Relaxed structures: NbTe2

One point defect at a time was put into NbTe2: Nb vacancy; Te-on-Nb antisite; Te interstitial. The perfect cell has 24 atoms. Its lattice was held, and the atoms relaxed.

NbTe2 (P63/mmc), relaxed in r2SCAN+D3(BJ):
{"group": "P6_3/mmc", "cell": {"a": 3.692, "c": 13.489}, "sites": [["Nb", "2b", 0, 0, 0.25], ["Te", "4f", "1/3", "2/3", 0.1159]]}

NbTe2 (P63/mmc), relaxed in rVV10:
{"group": "P6_3/mmc", "cell": {"a": 3.746, "c": 13.674}, "sites": [["Nb", "2b", 0, 0, 0.25], ["Te", "4f", "1/3", "2/3", 0.1154]]}

A neutral Nb vacancy in NbTe2 (P63/mmc), 24-atom cell, relaxed in r2SCAN+D3(BJ):
{"group": "P-6m2", "cell": {"a": 7.384, "c": 13.489}, "sites": [["Nb", "1b", 0, 0, 0.5], ["Nb", "3j", 0.0158, 0.5079, 0], ["Nb", "3k", 0.0209, 0.5104, 0.5], ["Te", "2h", "1/3", "2/3", 0.3565], ["Te", "2i", "2/3", "1/3", 0.129], ["Te", "6n", 0.1663, 0.3326, 0.1337], ["Te", "6n", 0.3359, 0.168, 0.3695]]}

A neutral Nb vacancy in NbTe2 (P63/mmc), 24-atom cell, relaxed in rVV10:
{"group": "P-6m2", "cell": {"a": 7.493, "c": 13.674}, "sites": [["Nb", "1b", 0, 0, 0.5], ["Nb", "3j", 0.0141, 0.507, 0], ["Nb", "3k", 0.0207, 0.5104, 0.5], ["Te", "2h", "1/3", "2/3", 0.3559], ["Te", "2i", "2/3", "1/3", 0.1299], ["Te", "6n", 0.1658, 0.3317, 0.1337], ["Te", "6n", 0.336, 0.168, 0.3689]]}

A neutral Te-on-Nb antisite in NbTe2 (P63/mmc), 24-atom cell, relaxed in r2SCAN+D3(BJ):
{"group": "Amm2", "cell": {"a": 13.489, "b": 7.384, "c": 12.789}, "sites": [["Nb", "2a", 0, 0, 0.485], ["Nb", "2a", 0, 0, 0.9956], ["Nb", "2b", 0.5, 0, 0.5039], ["Nb", "4d", 0, 0.2332, 0.2501], ["Nb", "4e", 0.5, 0.2473, 0.7352], ["Te", "2b", 0.5, 0, 0.06], ["Te", "4c", 0.1245, 0, 0.6631], ["Te", "4c", 0.1363, 0, 0.1614], ["Te", "4c", 0.3698, 0, 0.3302], ["Te", "4c", 0.372, 0, 0.8233], ["Te", "8f", 0.1355, 0.2485, 0.9117], ["Te", "8f", 0.3515, 0.2234, 0.5818]]}

A neutral Te-on-Nb antisite in NbTe2 (P63/mmc), 24-atom cell, relaxed in rVV10:
{"group": "Amm2", "cell": {"a": 13.674, "b": 7.493, "c": 12.977}, "sites": [["Nb", "2a", 0, 0, 0.0062], ["Nb", "2a", 0, 0, 0.518], ["Nb", "2b", 0.5, 0, 0.4938], ["Nb", "4d", 0, 0.2327, 0.7507], ["Nb", "4e", 0.5, 0.2459, 0.2642], ["Te", "2b", 0.5, 0, 0.9388], ["Te", "4c", 0.124, 0, 0.339], ["Te", "4c", 0.1366, 0, 0.84], ["Te", "4c", 0.3701, 0, 0.6684], ["Te", "4c", 0.3715, 0, 0.1744], ["Te", "8f", 0.1364, 0.2483, 0.0899], ["Te", "8f", 0.3499, 0.2225, 0.4162]]}

A neutral Te interstitial in NbTe2 (P63/mmc), 24-atom cell, relaxed in r2SCAN+D3(BJ):
{"group": "P-3m1", "cell": {"a": 7.384, "c": 13.489}, "sites": [["Nb", "2c", 0, 0, 0.2371], ["Nb", "6i", 0.0301, 0.5151, 0.7655], ["Te", "1b", 0, 0, 0.5], ["Te", "2d", "1/3", "2/3", 0.6171], ["Te", "2d", "1/3", "2/3", 0.9073], ["Te", "6i", 0.1665, 0.3331, 0.1081], ["Te", "6i", 0.1759, 0.3518, 0.3624]]}

A neutral Te interstitial in NbTe2 (P63/mmc), 24-atom cell, relaxed in rVV10:
{"group": "P-3m1", "cell": {"a": 7.493, "c": 13.674}, "sites": [["Nb", "2c", 0, 0, 0.2384], ["Nb", "6i", 0.0311, 0.5155, 0.7651], ["Te", "1b", 0, 0, 0.5], ["Te", "2d", "1/3", "2/3", 0.6158], ["Te", "2d", "1/3", "2/3", 0.9078], ["Te", "6i", 0.1663, 0.3326, 0.1085], ["Te", "6i", 0.1771, 0.3542, 0.363]]}
